Relaxed structures from a DFT study of interstitial O near the interface of amorphous HfO2 on amorphous InGaZnO4

They can include metastable forms and reference structures, such as a clean host or a free molecule. Learned potentials proposed many of the starting structures, and made any amorphous part.

A periodic cell (Ga20Hf40In20O161Zn20, charge +1, net moment 1 μB), relaxed in HSE06:
261
Lattice="11 0 0 0 11 0 0 0 26.3517" pbc="T T T"
O 7.843 1.037 0.073
O 6.013 8.404 0.126
In 1.696 9.306 0.235
O 4.333 5.716 0.439
O 5.152 0.082 0.472
Ga 0.855 4.326 0.721
O 3.4 8.268 0.672
In 9.498 2.154 0.877
O 10.368 5.591 0.871
Zn 5.203 2.015 1.008
O 0.183 7.956 1.124
O 7.638 9.766 1.532
Zn 6.95 7.493 1.602
O 7.164 5.425 1.687
In 4.81 9.555 1.807
O 0.721 10.286 1.848
In 1.86 1.031 1.89
In 9.683 9.53 1.857
O 0.766 2.846 1.996
O 1.821 5.365 1.988
Zn 7.248 0.587 2.058
O 3.621 2.139 2.193
Ga 8.983 5.505 2.21
In 3.61 6.595 2.204
O 8.765 7.439 2.304
O 6.581 2.414 2.38
Ga 0.632 6.764 2.47
O 9.22 3.668 2.618
O 9.227 0.895 2.654
O 5.322 7.741 2.784
O 3.184 10.437 2.818
Zn 2.912 3.761 2.894
Zn 6.165 4.214 2.882
O 1.963 7.82 3.127
O 5.833 10.836 3.381
O 4.479 4.862 3.461
O 10.442 5.923 3.63
Ga 1.611 9.613 3.553
Zn 4.221 0.93 3.69
Zn 8.136 2.457 3.816
In 0.084 3.849 3.777
O 10.274 9.292 3.921
O 1.205 0.609 4.076
O 7.636 5.983 4.532
In 9.085 7.592 4.5
In 10.179 0.376 4.566
O 1.966 3.991 4.596
In 5.767 7.168 4.737
Ga 6.836 10.362 4.812
O 3.656 6.798 4.933
O 7.259 8.633 4.981
O 6.794 3.252 5.057
O 8.172 0.639 5.228
O 10.192 2.641 5.179
O 3.744 1.714 5.384
O 2.024 9.423 5.417
In 3.63 4.798 5.524
Ga 7.251 4.81 5.891
In 2.001 0.642 6.044
Zn 5.452 2.137 6.038
Ga 2.958 7.992 6.082
O 5.972 0.078 6.295
O 5.623 5.599 6.308
O 9.89 7.506 6.448
O 10.947 10.771 6.478
O 4.718 8.448 6.672
Zn 0.349 8.811 6.697
Ga 10.632 3.053 6.914
Ga 7.754 0.951 7.059
O 0.064 4.76 7.423
O 8.333 4.878 7.388
O 1.79 7.424 7.362
Ga 4.841 10.128 7.376
O 0.995 1.929 7.582
O 3.299 4.493 7.557
Ga 9.755 6.086 7.556
O 3.13 10.752 7.644
O 6.487 2.202 7.709
Zn 5.529 6.969 7.707
O 9.198 2.16 7.753
Zn 1.746 5.6 8.036
O 8.467 10.6 8.092
In 10.397 0.413 8.429
O 7.181 7.268 8.659
O 0.539 9.537 8.79
In 7.824 3.432 8.916
O 5.774 10.347 8.936
Zn 2.08 2.262 9.096
Ga 2.314 9.992 9.146
Ga 4.26 4.5 9.207
In 7.637 9.142 9.233
O 4.542 6.398 9.275
O 10.209 6.678 9.308
Zn 5.556 1.403 9.385
O 3.971 2.658 9.502
O 3.61 8.833 9.716
O 6.136 4.462 9.942
Ga 10.886 8.313 10.022
O 2.388 5.422 10.067
O 2.167 0.447 10.213
O 7.188 1.939 10.323
O 10.092 0.934 10.412
In 6.351 6.567 10.516
Ga 3.145 7.14 10.456
O 8.993 3.958 10.605
O 9.289 9.041 10.623
Ga 4.968 9.805 10.638
Ga 9.606 5.682 10.76
O 1.417 2.739 10.905
O 1.403 7.936 11.006
O 6.434 8.751 11.038
O 5.035 0.554 11.168
In 8.341 0.642 11.405
Zn 0.68 0.693 11.506
In 3.435 1.777 11.499
Ga 1.732 4.422 11.543
O 8.175 6.462 11.583
Zn 6.842 3.34 11.704
O 0.001 5.208 11.852
O 4.538 6.836 11.896
O 3.553 3.889 12.041
O 3.61 9.538 12.172
In 9.914 3.238 12.454
In 8.635 8.502 12.595
O 0.444 10.067 12.589
Ga 4.451 5.235 12.814
O 8.096 2.177 12.901
Ga 1.1 8.402 12.89
O 6.161 4.531 13.066
O 8.1 10.519 13.076
O 0.099 1.74 13.23
O 10.431 7.569 13.286
O 4.287 9.652 13.278
O 2.88 1.088 13.397
O 1.392 4.174 13.489
O 2.015 6.856 13.46
Zn 5.545 8.088 13.495
Zn 7.715 5.758 13.615
O 7.288 7.616 13.816
O 9.42 4.66 13.921
Hf 0.207 5.815 14.069
Zn 10.739 10.906 14.101
Hf 1.797 2.465 14.336
O 4.189 5.55 14.618
Zn 2.921 10.538 14.606
Hf 7.736 0.981 14.713
O 1.811 8.898 14.883
O 5.987 2.304 15.12
Hf 2.939 7.161 15.31
O 4.712 8.156 15.272
O 9.367 0.05 15.417
Hf 5.503 4.224 15.407
O 7.2 5.2 15.557
O 1.014 0.256 15.674
O 8.83 2.453 15.738
O 3.33 2.856 15.759
O 1.602 5.651 15.782
O 10.158 6.073 15.836
O 6.472 10.88 15.843
O 0.642 2.765 15.89
Hf 9.007 4.435 16.149
O 3.94 10.652 16.231
Hf 4.821 1.353 16.562
Hf 10.376 1.341 16.718
Hf 5.674 9.178 16.76
Hf 1.08 9.583 16.885
O 7.344 8.102 17.008
O 2.243 7.783 17.181
O 10.624 8.163 17.233
Hf 1.918 3.367 17.429
O 5.372 4.318 17.358
Hf 0.501 6.322 17.417
O 10.771 4.244 17.526
O 8.195 4.729 17.931
O 4.919 7.451 17.876
O 10.451 10.593 17.87
O 5.96 1.514 18.14
O 3.522 2.279 18.246
Hf 6.598 6.191 18.167
Hf 8.891 8.746 18.203
O 9.341 1.97 18.344
O 2.251 10.204 18.32
O 1.06 1.876 18.399
O 2.021 5.137 18.52
O 5.112 9.906 18.644
O 7.924 10.426 18.683
Hf 3.479 8.498 19.053
Hf 5.229 3.256 19.222
O 8.005 7.197 19.246
Hf 9.77 3.815 19.281
O 10.524 6.047 19.295
Hf 2.554 0.813 19.645
Hf 9.57 0.438 19.68
O 5.717 5.359 19.714
O 1.604 7.772 19.738
Hf 6.269 0.22 19.847
O 9.905 8.85 20.02
O 6.818 2.587 20.256
O 4.536 1.284 20.384
Hf 1.32 5.763 20.375
O 8.568 4.794 20.506
O 0.451 0.172 20.573
O 0.412 3.981 20.64
O 2.947 9.952 20.625
O 4.199 7.615 20.703
O 9.645 2.233 20.785
O 4.109 3.832 20.804
Hf 9.201 6.69 20.902
O 8.058 0.193 21.022
Hf 0.707 9.127 21.071
O 2.234 1.97 21.326
O 5.957 9.893 21.508
Hf 4.609 5.725 21.618
Hf 7.551 3.593 21.818
O 0.101 6.963 21.752
Hf 0.351 2.22 21.861
O 7.896 7.801 21.92
O 2.486 5.905 21.982
Hf 4.092 2.328 22.324
O 6.446 5.219 22.29
Hf 4.125 9.214 22.276
Hf 7.863 9.757 22.447
O 2.02 8.667 22.598
O 10.058 9.539 22.581
O 3.999 0.221 22.847
O 6.122 2.449 22.913
O 8.863 5.516 22.852
O 5.039 7.379 23.117
O 4.095 4.28 23.218
O 8.68 2.847 23.33
O 0.573 0.803 23.445
O 0.369 3.38 23.508
Hf 1.491 6.938 23.45
Hf 7.203 6.695 23.578
O 8.481 0.061 24.053
O 7.211 8.729 24.149
O 3.219 2.102 24.292
Hf 9.654 4.394 24.379
Hf 10.376 10.405 24.392
O 3.911 9.26 24.511
O 6.089 0.287 24.574
Hf 7.25 1.987 24.607
O 0.049 6.009 24.581
O 2.915 6.334 24.702
Hf 4.09 0.232 24.872
O 5.849 5.825 24.903
O 0.585 8.614 24.898
Hf 1.169 2.055 24.988
Hf 3.964 4.352 25.181
O 8.473 6.32 25.246
Hf 4.541 7.416 25.327
O 5.527 3.062 25.743
O 8.211 3.581 25.662
Hf 7.25 10.008 25.797
O 10.763 0.798 25.917
O 10.723 3.322 25.934
Hf 10.13 7.26 25.865
O 9.281 9.225 25.909
O 2.227 3.681 26.001
O 2.342 0.367 26.113
Zn 6.816 4.809 26.249

A periodic cell (Ga20Hf40In20O161Zn20), relaxed in HSE06:
261
Lattice="11 0 0 0 11 0 0 0 26.3517" pbc="T T T"
O 7.912 1.059 0.038
O 6.071 8.418 0.084
In 1.728 9.337 0.225
O 4.359 5.744 0.433
O 5.2 0.094 0.471
Ga 0.867 4.343 0.721
O 3.435 8.295 0.665
In 9.56 2.139 0.903
O 10.396 5.617 0.866
Zn 5.24 2.033 1.007
O 0.204 7.987 1.11
O 7.673 9.782 1.499
Zn 6.988 7.489 1.568
O 7.195 5.417 1.678
In 4.849 9.567 1.802
O 0.754 10.302 1.84
In 1.894 1.039 1.919
In 9.713 9.554 1.854
Zn 7.281 0.592 2.042
O 0.784 2.846 1.99
O 1.848 5.378 1.972
O 3.66 2.14 2.199
Ga 9.009 5.507 2.205
In 3.639 6.609 2.212
O 8.794 7.447 2.288
O 6.642 2.414 2.354
Ga 0.649 6.772 2.444
O 9.271 0.864 2.645
O 9.252 3.663 2.621
O 5.369 7.75 2.756
O 3.216 10.435 2.813
Zn 2.948 3.775 2.868
Zn 6.216 4.203 2.909
O 1.982 7.825 3.104
O 4.513 4.868 3.434
O 5.868 10.839 3.367
O 10.469 5.924 3.614
Ga 1.639 9.612 3.555
Zn 4.249 0.917 3.701
Zn 8.176 2.437 3.838
In 0.111 3.849 3.791
O 10.318 9.283 3.904
O 1.238 0.592 4.089
O 7.677 5.978 4.515
In 9.127 7.59 4.492
In 10.209 0.356 4.578
O 2.002 4.006 4.56
In 5.813 7.18 4.718
Ga 6.863 10.368 4.808
O 3.702 6.82 4.887
O 7.304 8.639 4.948
O 6.787 3.262 5.01
O 8.195 0.648 5.218
O 10.208 2.607 5.163
O 3.753 1.682 5.388
O 2.081 9.412 5.409
In 3.656 4.821 5.504
Ga 7.268 4.801 5.87
In 2.043 0.587 6.077
Zn 5.448 2.138 6.051
Ga 3.022 7.99 6.081
O 5.987 0.074 6.275
O 5.648 5.604 6.266
O 9.933 7.468 6.431
O 10.981 10.702 6.46
O 4.769 8.456 6.659
Zn 0.416 8.749 6.718
Ga 10.632 2.986 6.92
Ga 7.743 0.93 7.076
O 0.092 4.706 7.331
O 1.84 7.357 7.313
O 8.341 4.853 7.371
Ga 4.903 10.121 7.423
O 3.314 4.432 7.506
Ga 9.79 6.031 7.517
O 1.005 1.871 7.583
O 6.485 2.207 7.687
Zn 5.569 6.956 7.685
O 3.165 10.685 7.687
O 9.198 2.123 7.763
Zn 1.762 5.538 8.015
O 8.476 10.547 8.043
In 10.418 0.31 8.391
O 7.187 7.258 8.658
O 0.65 9.463 8.775
In 7.776 3.433 8.903
O 5.802 10.396 8.957
Zn 2.032 2.215 9.148
Ga 4.207 4.501 9.2
O 4.48 6.404 9.162
In 7.559 9.167 9.248
Ga 2.414 9.968 9.245
O 10.316 6.535 9.263
Zn 5.455 1.31 9.438
O 3.933 2.658 9.55
O 6.103 4.473 9.952
O 2.399 5.327 10.034
Ga 10.953 8.212 9.956
O 3.649 8.877 10.032
O 2.127 0.432 10.256
O 10.12 0.803 10.349
O 7.085 1.981 10.299
In 6.3 6.581 10.506
Ga 3.16 7.078 10.472
O 9.33 8.862 10.487
O 9.06 3.827 10.579
Ga 9.661 5.559 10.701
O 1.367 2.709 10.938
O 1.408 7.829 11.02
O 6.476 8.715 11.035
Ga 4.901 9.734 11.222
O 4.943 0.57 11.251
In 8.364 0.807 11.307
Zn 0.646 0.554 11.549
O 8.185 6.281 11.511
In 3.36 1.823 11.571
Ga 1.716 4.378 11.572
Zn 6.735 3.373 11.696
O 4.516 6.652 11.75
O 0.023 5.159 11.879
O 3.451 3.904 12.197
In 8.704 8.199 12.386
In 9.89 3.254 12.534
O 0.294 9.908 12.573
O 8.252 10.291 12.711
O 7.923 2.126 12.914
Ga 4.431 5.253 12.885
Ga 1.095 8.29 12.911
O 4.262 9.322 12.909
O 10.765 1.526 13.157
O 6.145 4.502 13.157
O 2.631 1.026 13.342
O 10.458 7.423 13.318
O 2.067 6.709 13.443
O 6.992 10.489 13.366
O 1.117 3.87 13.634
Zn 7.724 5.742 13.72
O 7.346 7.592 13.757
Zn 5.803 8.62 13.802
Zn 10.256 10.694 13.947
O 9.397 4.63 14.001
Hf 0.304 5.718 14.143
Zn 3.259 10.339 14.165
Hf 1.39 2.082 14.5
Hf 7.216 1.094 14.718
O 4.291 5.61 14.709
O 1.855 8.871 14.74
O 5.513 2.326 15.156
Hf 3.071 7.254 15.272
O 8.841 10.988 15.262
O 0.546 0.304 15.512
Hf 5.625 4.305 15.452
O 4.813 8.319 15.501
O 7.335 5.195 15.666
O 8.345 2.444 15.779
O 1.706 5.762 15.817
O 2.79 2.623 15.905
O 10.252 6.019 15.906
O 5.952 10.921 15.868
O 0.024 2.783 15.954
O 3.173 10.813 16.074
Hf 9.18 4.313 16.197
Hf 9.871 1.179 16.532
Hf 4.433 1.256 16.614
Hf 1.301 9.76 16.701
O 7.542 7.858 16.945
Hf 5.989 9.141 17.03
O 10.808 8.272 17.135
O 2.435 7.91 17.157
O 5.367 4.405 17.386
Hf 0.625 6.436 17.43
Hf 1.71 3.33 17.534
O 10.874 4.356 17.675
O 10.268 10.606 17.77
O 8.31 4.654 17.976
O 5.842 1.577 18.071
O 5.167 7.554 18.088
Hf 9.014 8.716 18.135
Hf 6.772 6.146 18.185
O 9.279 1.959 18.318
O 3.431 2.301 18.317
O 7.526 10.113 18.318
O 2.099 10.292 18.407
O 4.875 10.114 18.532
O 2.096 5.149 18.559
O 0.962 1.967 18.724
Hf 3.511 8.558 19.044
Hf 5.21 3.284 19.189
Hf 9.803 3.741 19.299
O 10.591 6.194 19.326
O 8.143 7.2 19.278
Hf 6.278 0.308 19.711
Hf 9.831 0.422 19.656
Hf 2.562 0.848 19.735
O 1.664 7.788 19.71
O 5.832 5.333 19.75
O 10.001 9.136 19.915
O 6.819 2.553 20.218
O 4.553 1.31 20.41
Hf 1.368 5.787 20.366
O 8.634 4.751 20.538
O 2.981 9.951 20.643
O 8.138 0.092 20.707
O 0.586 0.211 20.686
O 0.386 4.072 20.731
O 4.242 7.65 20.706
O 9.735 2.18 20.771
O 4.151 3.869 20.815
Hf 9.261 6.632 20.946
Hf 0.804 9.139 21.055
O 2.279 2.053 21.401
O 6.002 9.973 21.449
Hf 4.659 5.763 21.603
Hf 7.503 3.606 21.781
O 0.149 7.065 21.753
Hf 0.394 2.285 21.898
O 7.958 7.841 21.876
O 2.529 5.947 21.983
Hf 4.127 2.365 22.338
O 6.496 5.264 22.307
Hf 4.194 9.247 22.273
Hf 7.917 9.8 22.328
O 10.1 9.595 22.54
O 2.09 8.701 22.613
O 4.032 0.251 22.855
O 6.16 2.461 22.913
O 8.928 5.618 22.862
O 5.098 7.423 23.113
O 8.722 2.914 23.246
O 4.147 4.316 23.224
Hf 1.533 6.977 23.448
O 0.612 0.85 23.463
O 0.409 3.426 23.549
Hf 7.243 6.766 23.579
O 8.518 0.154 23.948
O 7.272 8.815 24.072
O 3.264 2.14 24.312
Hf 9.689 4.431 24.358
Hf 10.393 10.442 24.355
O 3.967 9.291 24.515
O 6.126 0.336 24.58
Hf 7.336 1.999 24.569
O 0.084 6.044 24.58
O 2.948 6.359 24.697
Hf 4.131 0.262 24.877
O 5.892 5.872 24.901
O 0.617 8.653 24.882
Hf 1.205 2.072 25.018
Hf 3.987 4.372 25.184
O 8.494 6.389 25.25
Hf 4.569 7.436 25.328
O 8.224 3.626 25.585
O 5.549 3.104 25.761
Hf 10.16 7.301 25.849
Hf 7.278 10.034 25.766
O 10.8 0.804 25.917
O 10.727 3.335 25.944
O 9.305 9.27 25.859
O 2.245 3.709 26.006
O 2.384 0.398 26.119
Zn 6.819 4.806 26.243

A periodic cell (Ga20Hf40In20O161Zn20, charge -2), relaxed in HSE06:
261
Lattice="11 0 0 0 11 0 0 0 26.3517" pbc="T T T"
O 7.925 1.076 0.049
O 6.068 8.417 0.093
In 1.73 9.335 0.23
O 4.353 5.745 0.443
O 5.209 0.094 0.476
Ga 0.846 4.344 0.719
O 3.433 8.292 0.675
In 9.591 2.112 0.932
O 10.377 5.61 0.863
Zn 5.249 2.031 1.027
O 0.196 7.98 1.121
O 7.666 9.782 1.505
Zn 6.982 7.48 1.571
O 7.186 5.405 1.693
In 4.851 9.564 1.804
O 0.758 10.29 1.845
In 1.89 1.032 1.928
In 9.708 9.557 1.866
O 0.762 2.834 1.981
O 1.836 5.377 1.966
Zn 7.295 0.596 2.051
O 3.654 2.132 2.2
Ga 9.001 5.496 2.208
In 3.637 6.604 2.228
O 8.784 7.438 2.295
O 6.648 2.404 2.378
Ga 0.644 6.769 2.453
O 9.297 0.813 2.637
O 9.242 3.647 2.624
O 5.369 7.744 2.76
O 3.215 10.431 2.818
Zn 2.946 3.772 2.852
Zn 6.232 4.189 2.96
O 1.976 7.823 3.106
O 5.856 10.835 3.347
O 4.508 4.852 3.429
O 10.461 5.912 3.61
Ga 1.638 9.612 3.564
Zn 4.244 0.913 3.717
In 0.1 3.838 3.797
Zn 8.186 2.432 3.895
O 10.318 9.264 3.913
O 1.23 0.59 4.09
O 1.993 4.002 4.531
O 7.676 5.958 4.534
In 9.118 7.575 4.502
In 10.203 0.331 4.605
In 5.807 7.175 4.726
Ga 6.851 10.364 4.789
O 3.692 6.808 4.859
O 7.299 8.636 4.924
O 6.755 3.268 5.018
O 10.148 2.592 5.131
O 8.174 0.653 5.188
O 3.736 1.702 5.383
O 2.079 9.411 5.407
In 3.646 4.809 5.496
Ga 7.256 4.788 5.905
In 2.03 0.592 6.097
Zn 5.428 2.13 6.087
Ga 3.009 7.974 6.064
O 5.947 0.079 6.222
O 5.638 5.611 6.255
O 9.913 7.446 6.434
O 10.984 10.72 6.48
O 4.763 8.445 6.628
Zn 0.394 8.751 6.723
Ga 10.583 2.958 6.899
Ga 7.723 0.882 7.079
O 0.083 4.686 7.204
O 1.817 7.316 7.262
O 8.327 4.792 7.394
Ga 4.899 10.11 7.409
O 0.992 1.903 7.528
O 3.315 4.419 7.48
Ga 9.767 5.976 7.49
O 6.487 2.168 7.711
Zn 5.58 6.961 7.679
O 3.171 10.687 7.682
O 9.175 2.085 7.757
O 8.514 10.445 7.885
Zn 1.733 5.5 7.986
In 10.376 0.286 8.466
O 7.184 7.243 8.657
O 0.65 9.422 8.717
O 5.893 10.414 8.86
In 7.778 3.325 9
Zn 1.984 2.272 9.103
O 4.494 6.387 9.126
Ga 4.21 4.49 9.202
O 10.359 6.414 9.215
In 7.592 9.168 9.209
Ga 2.394 10.004 9.256
Zn 5.436 1.288 9.454
O 3.899 2.661 9.51
Ga 10.958 8.114 9.833
O 6.109 4.458 9.955
O 2.382 5.346 9.96
O 3.644 8.882 9.979
O 1.878 0.478 10.138
O 9.33 8.689 10.348
O 9.843 0.772 10.37
O 7.031 1.899 10.433
Ga 3.177 7.076 10.39
In 6.326 6.586 10.516
O 9.067 3.861 10.574
Ga 9.644 5.589 10.728
O 1.333 2.793 10.883
O 1.409 7.793 10.915
O 6.495 8.788 11.018
O 4.648 0.475 11.055
Ga 4.848 9.685 11.284
Zn 0.383 0.441 11.484
In 3.22 1.846 11.524
Ga 1.707 4.443 11.54
O 8.185 6.318 11.563
In 8.069 0.553 11.654
O 4.523 6.677 11.689
Zn 6.708 3.35 11.762
O 0.03 5.213 11.885
O 3.461 3.986 12.095
In 8.704 8.308 12.398
In 9.823 3.228 12.519
O 9.292 10.225 12.587
O 1.124 10.1 12.744
Ga 1.218 8.288 12.779
Ga 4.398 5.318 12.881
O 4.16 9.27 12.935
O 7.965 2.237 12.972
O 10.899 1.607 13.143
O 6.126 4.563 13.163
O 6.654 10.855 13.189
O 10.556 7.538 13.253
O 2.15 6.77 13.414
O 2.843 1.282 13.456
O 1.208 3.99 13.652
Zn 7.696 5.865 13.716
O 7.294 7.73 13.736
Zn 5.871 9.005 13.853
Zn 10.489 10.675 13.946
O 9.431 4.701 13.976
Zn 2.948 10.385 13.96
Hf 0.325 5.807 14.114
Hf 1.419 2.206 14.479
Hf 7.164 1.027 14.696
O 4.293 5.62 14.717
O 1.838 8.825 14.912
O 5.51 2.344 15.186
Hf 3.133 7.318 15.3
O 8.778 10.99 15.307
Hf 5.648 4.318 15.427
O 0.528 0.308 15.513
O 4.882 8.357 15.531
O 7.349 5.247 15.646
O 8.372 2.505 15.757
O 1.731 5.836 15.802
O 10.277 6.069 15.888
O 2.801 2.691 15.959
O 0.054 2.793 15.979
O 3.127 10.858 16.041
O 5.933 10.922 15.951
Hf 9.188 4.343 16.146
Hf 9.831 1.189 16.497
Hf 4.401 1.268 16.589
Hf 1.339 9.792 16.703
O 7.572 7.871 16.969
Hf 6.009 9.146 17.061
O 2.492 7.903 17.239
O 10.836 8.296 17.179
O 5.41 4.43 17.385
Hf 0.651 6.461 17.404
Hf 1.698 3.335 17.558
O 10.881 4.395 17.67
O 10.256 10.632 17.787
O 8.328 4.675 17.958
O 5.817 1.58 18.095
O 5.188 7.554 18.117
Hf 9.04 8.736 18.147
Hf 6.783 6.153 18.177
O 9.271 1.973 18.317
O 3.423 2.31 18.351
O 7.551 10.133 18.364
O 2.143 10.309 18.438
O 2.104 5.159 18.572
O 4.899 10.099 18.594
O 0.953 1.989 18.781
Hf 3.519 8.568 19.057
Hf 5.212 3.298 19.175
Hf 9.793 3.756 19.267
O 10.601 6.222 19.336
O 8.149 7.215 19.293
Hf 6.278 0.32 19.713
Hf 9.823 0.446 19.652
Hf 2.562 0.862 19.753
O 5.837 5.345 19.758
O 1.675 7.81 19.762
O 10.007 9.146 19.945
O 6.817 2.574 20.224
O 4.554 1.312 20.444
Hf 1.364 5.801 20.359
O 8.634 4.767 20.529
O 8.139 0.112 20.738
O 0.573 0.231 20.706
O 0.376 4.091 20.742
O 4.252 7.658 20.733
O 2.971 9.963 20.688
O 9.718 2.208 20.768
O 4.158 3.875 20.818
Hf 9.266 6.643 20.935
Hf 0.809 9.158 21.076
O 2.278 2.068 21.434
O 6.007 9.976 21.483
Hf 4.667 5.764 21.594
Hf 7.524 3.614 21.777
O 0.144 7.071 21.777
Hf 0.382 2.307 21.888
O 7.965 7.845 21.895
O 2.531 5.944 21.985
Hf 4.133 2.372 22.338
O 6.498 5.266 22.313
Hf 4.197 9.254 22.285
Hf 7.918 9.805 22.334
O 2.09 8.701 22.647
O 10.104 9.595 22.567
O 4.035 0.262 22.876
O 6.176 2.475 22.925
O 8.92 5.606 22.866
O 5.102 7.427 23.135
O 8.752 2.898 23.236
O 4.151 4.319 23.231
Hf 1.532 6.968 23.44
O 0.601 0.861 23.472
O 0.417 3.436 23.556
Hf 7.238 6.77 23.585
O 8.521 0.161 23.963
O 7.271 8.824 24.087
O 3.266 2.153 24.331
Hf 9.687 4.436 24.353
Hf 10.397 10.446 24.367
O 3.975 9.301 24.535
O 6.132 0.35 24.592
Hf 7.361 1.998 24.559
O 0.084 6.046 24.593
O 2.946 6.358 24.706
Hf 4.136 0.274 24.889
O 5.89 5.874 24.915
O 0.612 8.661 24.899
Hf 1.203 2.077 25.016
Hf 3.977 4.371 25.187
O 8.491 6.418 25.25
Hf 4.567 7.434 25.332
O 8.193 3.657 25.543
O 5.53 3.114 25.791
Hf 7.274 10.04 25.775
O 10.818 0.8 25.935
O 10.706 3.327 25.944
Hf 10.157 7.307 25.854
O 9.304 9.281 25.876
O 2.227 3.719 26.008
O 2.39 0.396 26.129
Zn 6.785 4.79 26.263
